Relaxed structures: P-3m1 SrMg2Bi2(0001) on R-3m Sb2Te3(0001)

3 cells of SrMg2Bi2(0001) on 4 of Sb2Te3(0001), with [01-10] along [1-210]; the film is strained by +3.1% and +3.1% in the plane and −1.9% along its normal. The learned potential PET-MAD placed the film on the substrate, for up to three pairs of terminations. DFT then relaxed up to 6 Å on each side of the interface, with the rest of the substrate held and the rest of the film rigid, and the same atoms of each slab alone.

The interface (18 Bi, 18 Mg, 24 Sb, 9 Sr and 36 Te atoms), relaxed in r2SCAN+rVV10:
105
Lattice="8.5641 0 0 -4.2821 7.4168 0 0 0 64.8" pbc="T T F"
Te 0.005 0 6.518
Te 4.287 0 6.518
Te -2.136 3.709 6.518
Te 2.146 3.709 6.518
Sb 2.145 1.239 8.21
Sb 6.427 1.239 8.21
Sb 0.004 4.948 8.21
Sb 4.286 4.948 8.21
Te 0.002 2.474 10.182
Te 4.284 2.474 10.182
Te -2.139 6.183 10.182
Te 2.143 6.183 10.182
Sb 0 0 12.149
Sb 4.282 0 12.149
Sb -2.141 3.708 12.149
Sb 2.141 3.708 12.149
Te 2.141 1.236 13.851
Te 6.423 1.236 13.851
Te 0 4.944 13.851
Te 4.282 4.944 13.851
Te 0 2.472 16.879
Te 4.282 2.472 16.879
Te -2.141 6.181 16.879
Te 2.141 6.181 16.879
Sb 0 0 18.581
Sb 4.282 0 18.581
Sb -2.141 3.708 18.581
Sb 2.141 3.708 18.581
Te 2.141 1.236 20.554
Te 6.423 1.236 20.554
Te 0 4.944 20.554
Te 4.282 4.944 20.554
Sb 0 2.472 22.528
Sb 4.282 2.472 22.528
Sb -2.141 6.181 22.528
Sb 2.141 6.181 22.528
Te 0 0 24.229
Te 4.282 0 24.229
Te -2.141 3.708 24.229
Te 2.141 3.708 24.229
Te 2.141 1.236 27.258
Te 6.423 1.236 27.258
Te 0 4.944 27.258
Te 4.282 4.944 27.258
Sb 0 2.472 28.959
Sb 4.282 2.472 28.959
Sb -2.141 6.181 28.959
Sb 2.141 6.181 28.959
Te -4.281 7.415 30.927
Te -2.113 3.687 30.959
Te 2.151 3.746 30.96
Te -0.027 7.399 30.955
Sb 2.244 1.15 32.88
Sb 6.449 1.348 32.888
Sb 4.172 4.913 32.894
Sb 0.003 4.935 32.99
Te 4.271 2.471 34.629
Te -0.064 2.47 34.673
Te 2.165 6.145 34.68
Te -2.12 6.239 34.68
Mg 2.878 0.019 37.344
Mg 2.862 4.967 37.35
Mg -1.408 2.506 37.35
Bi 5.717 0.056 38.106
Bi 1.476 2.498 38.105
Bi -2.857 4.948 38.103
Sr 0.02 0.029 40.107
Sr 4.299 2.501 40.141
Sr 0.018 4.974 40.102
Bi 2.873 0.029 42.08
Bi -1.409 2.501 42.08
Bi 2.873 4.973 42.08
Mg 5.729 0.029 42.994
Mg 1.446 2.501 42.994
Mg -2.835 4.973 42.994
Mg 2.872 0.026 45.012
Mg -1.41 2.498 45.012
Mg 2.872 4.971 45.012
Bi 5.728 0.028 45.928
Bi 1.445 2.5 45.928
Bi -2.837 4.972 45.928
Sr 0.018 0.028 47.901
Sr 4.3 2.5 47.901
Sr 0.018 4.972 47.901
Bi 2.873 0.029 49.87
Bi -1.409 2.501 49.87
Bi 2.873 4.973 49.87
Mg 5.729 0.029 50.784
Mg 1.446 2.501 50.784
Mg -2.835 4.973 50.784
Mg 2.872 0.026 52.802
Mg -1.41 2.498 52.802
Mg 2.872 4.971 52.802
Bi 5.728 0.028 53.718
Bi 1.445 2.5 53.718
Bi -2.837 4.972 53.718
Sr 0.021 0.029 55.708
Sr 4.303 2.502 55.708
Sr 0.021 4.974 55.708
Bi 2.869 0.028 57.784
Bi -1.413 2.5 57.784
Bi 2.869 4.972 57.784
Mg 5.723 0.028 58.272
Mg 1.441 2.501 58.272
Mg -2.841 4.973 58.272

The strained slab of P-3m1 SrMg2Bi2(0001) alone (18 Bi, 18 Mg and 9 Sr atoms), relaxed in r2SCAN+rVV10:
45
Lattice="8.5641 0 0 -4.2821 7.4168 0 0 0 34.56" pbc="T T F"
Mg 2.869 0.031 6.874
Mg -1.413 2.504 6.874
Mg 2.869 4.976 6.874
Bi 5.727 0.035 7.385
Bi 1.444 2.507 7.385
Bi -2.838 4.98 7.385
Sr 0.017 0.033 9.5
Sr 4.299 2.505 9.5
Sr 0.017 4.977 9.501
Bi 2.871 0.035 11.458
Bi -1.411 2.507 11.458
Bi 2.871 4.979 11.458
Mg 5.727 0.035 12.372
Mg 1.445 2.507 12.372
Mg -2.837 4.979 12.372
Mg 2.871 0.032 14.39
Mg -1.411 2.504 14.39
Mg 2.871 4.976 14.39
Bi 5.726 0.033 15.306
Bi 1.444 2.506 15.306
Bi -2.838 4.978 15.306
Sr 0.017 0.034 17.279
Sr 4.299 2.506 17.279
Sr 0.017 4.978 17.279
Bi 2.871 0.035 19.248
Bi -1.411 2.507 19.248
Bi 2.871 4.979 19.248
Mg 5.727 0.035 20.162
Mg 1.445 2.507 20.162
Mg -2.837 4.979 20.162
Mg 2.871 0.032 22.18
Mg -1.411 2.504 22.18
Mg 2.871 4.976 22.18
Bi 5.726 0.033 23.096
Bi 1.444 2.506 23.096
Bi -2.838 4.978 23.096
Sr 0.02 0.035 25.086
Sr 4.302 2.508 25.086
Sr 0.02 4.98 25.086
Bi 2.868 0.033 27.162
Bi -1.414 2.506 27.162
Bi 2.868 4.978 27.162
Mg 5.722 0.034 27.65
Mg 1.44 2.506 27.65
Mg -2.842 4.979 27.65
